Relaxed structures: Im-3m Li(111) on P6/mmm LaCu2(0001)

3 cells of Li(111) on 4 of LaCu2(0001), with [11-2] along [11-20]; the film is strained by +0.7% and +0.7% in the plane and −0.2% along its normal. The learned potential PET-MAD placed the film on the substrate, for up to three pairs of terminations. DFT then relaxed up to 6 Å on each side of the interface, with the rest of the substrate held and the rest of the film rigid, and the same atoms of each slab alone.

The interface (Cu24La12Li36), relaxed in r2SCAN+rVV10:
72
Lattice="8.5666 0 0 -4.2833 7.4189 0 0 0 34.56" pbc="T T F"
La 2.144 3.703 6.77
La 6.427 3.703 6.77
La 0.002 7.413 6.77
La 4.285 7.413 6.77
Cu 2.146 1.233 8.403
Cu 6.429 1.233 8.403
Cu 0.002 2.469 8.406
Cu 4.286 2.469 8.406
Cu 0.004 4.942 8.403
Cu 4.288 4.942 8.403
Cu -2.139 6.179 8.406
Cu 2.144 6.179 8.406
La 2.135 3.703 10.362
La 6.418 3.703 10.362
La -0.007 7.413 10.362
La 4.277 7.413 10.362
Cu 4.283 4.933 12.231
Cu 2.13 6.174 12.216
Cu 2.151 1.231 12.286
Cu 6.428 1.232 12.257
Cu -0.006 2.477 12.262
Cu 4.269 2.47 12.268
Cu 0 4.931 12.259
Cu -2.15 6.182 12.283
La 2.144 3.732 14.15
La 6.397 3.709 14.143
La 0.034 7.389 14.13
La 4.262 7.41 14.082
Cu 6.401 1.225 16.027
Cu -2.165 6.168 15.981
Cu 2.114 1.241 16.056
Cu 0.015 2.456 16.16
Cu 4.294 2.465 16.174
Cu -0.038 4.966 16.194
Cu 4.284 4.925 16.41
Cu 2.115 6.168 16.407
Li 4.252 7.414 17.089
Li 2.122 3.676 17.243
Li 4.051 0.087 17.279
Li -1.964 3.569 17.326
Li 6.386 0.73 18.449
Li -2.419 5.975 18.414
Li 1.299 1.575 18.614
Li 4.378 2.842 18.776
Li 0.448 5.183 18.794
Li 3.366 5.533 19.143
Li -1.022 2.853 20.052
Li 3.547 0.263 20.172
Li 2.124 3.212 20.84
Li -2.73 5.075 20.966
Li 2.051 7.335 21.056
Li 0.628 0.436 21.444
Li 4.834 2.485 21.838
Li 0.224 5.162 21.868
Li 3.297 0.185 22.983
Li -0.987 2.658 22.983
Li 3.297 5.131 22.983
Li 6.155 0.186 23.852
Li 1.872 2.659 23.852
Li -2.411 5.133 23.852
Li 0.444 0.189 24.981
Li 4.727 2.662 24.981
Li 0.444 5.135 24.981
Li 3.296 0.189 26.013
Li -0.987 2.662 26.013
Li 3.296 5.135 26.013
Li 6.153 0.196 26.666
Li 1.87 2.669 26.666
Li -2.413 5.142 26.666
Li 0.44 0.197 27.988
Li 4.723 2.67 27.988
Li 0.44 5.143 27.988

The strained slab of Im-3m Li(111) alone (Li36), relaxed in r2SCAN+rVV10:
36
Lattice="8.5666 0 0 -4.2833 7.4189 0 0 0 25.6" pbc="T T F"
Li 3.309 0.183 7.239
Li -0.972 2.66 7.239
Li 3.31 5.144 7.24
Li 6.16 0.188 8.478
Li 1.881 2.657 8.471
Li -2.405 5.128 8.477
Li 0.453 0.188 9.178
Li 4.734 2.661 9.176
Li 0.453 5.132 9.174
Li 3.308 0.187 10.249
Li -0.978 2.662 10.25
Li 3.305 5.133 10.249
Li 6.157 0.178 11.295
Li 1.872 2.653 11.291
Li -2.416 5.128 11.294
Li 0.441 0.182 12.21
Li 4.726 2.652 12.207
Li 0.439 5.126 12.207
Li 3.298 0.19 13.32
Li -0.986 2.662 13.32
Li 3.298 5.135 13.32
Li 6.156 0.191 14.19
Li 1.873 2.664 14.19
Li -2.411 5.137 14.19
Li 0.445 0.194 15.319
Li 4.728 2.667 15.319
Li 0.445 5.14 15.319
Li 3.297 0.193 16.351
Li -0.986 2.666 16.351
Li 3.297 5.139 16.351
Li 6.154 0.201 17.004
Li 1.871 2.673 17.004
Li -2.413 5.146 17.004
Li 0.44 0.202 18.326
Li 4.724 2.675 18.326
Li 0.44 5.148 18.326

The interface (Cu24La12Li36), relaxed in r2SCAN+rVV10:
72
Lattice="8.5666 0 0 -4.2833 7.4189 0 0 0 35.84" pbc="T T F"
Cu 2.147 1.245 6.866
Cu 6.431 1.245 6.866
Cu 0.005 2.481 6.863
Cu 4.288 2.481 6.863
Cu 0.006 4.955 6.866
Cu 4.289 4.955 6.866
Cu -2.137 6.191 6.863
Cu 2.147 6.191 6.863
La 0.006 0.005 8.622
La 4.289 0.005 8.622
La -2.136 3.714 8.622
La 2.148 3.714 8.622
Cu 2.143 1.24 10.545
Cu 6.426 1.24 10.545
Cu -0.001 2.476 10.547
Cu 4.282 2.476 10.547
Cu 0.001 4.949 10.545
Cu 4.284 4.949 10.545
Cu -2.143 6.186 10.547
Cu 2.141 6.186 10.547
La 4.295 0.021 12.412
La -2.135 3.716 12.405
La 2.124 3.715 12.425
La -4.274 7.413 12.424
Cu 2.149 1.248 14.33
Cu 6.456 1.244 14.334
Cu -0.004 2.45 14.341
Cu 4.279 2.499 14.325
Cu 4.268 4.931 14.318
Cu 0 4.985 14.343
Cu -2.104 6.2 14.323
Cu 2.152 6.192 14.334
La -2.145 3.728 16.036
La 4.395 0.187 16.076
La 1.941 3.721 16.081
La -4.157 7.236 16.077
Li -0.831 1.707 18.453
Li 4.048 3.676 18.489
Li -0.803 5.678 18.488
Li 2.223 1.198 18.912
Li 2.259 6.216 18.903
Li 6.447 3.65 19.781
Li -3.523 6.276 19.83
Li 5.001 1.057 19.876
Li 0.981 3.711 19.91
Li -0.598 1.273 21.197
Li -0.671 6.054 21.235
Li 3.776 3.712 21.257
Li 2.286 1.228 21.895
Li 2.261 6.182 21.885
Li -1.986 3.614 22.383
Li 5.102 1.161 23.001
Li 0.916 3.698 23.031
Li -3.442 6.18 22.981
Li -0.559 1.216 24.192
Li 3.724 3.689 24.192
Li -0.56 6.162 24.192
Li 2.299 1.218 25.061
Li -1.984 3.691 25.061
Li 2.299 6.164 25.061
Li 5.154 1.22 26.19
Li 0.871 3.693 26.19
Li -3.412 6.166 26.19
Li -0.56 1.22 27.222
Li 3.724 3.693 27.222
Li -0.56 6.166 27.222
Li 2.297 1.227 27.875
Li -1.986 3.7 27.875
Li 2.297 6.173 27.875
Li 5.15 1.228 29.197
Li 0.867 3.701 29.197
Li -3.417 6.174 29.197
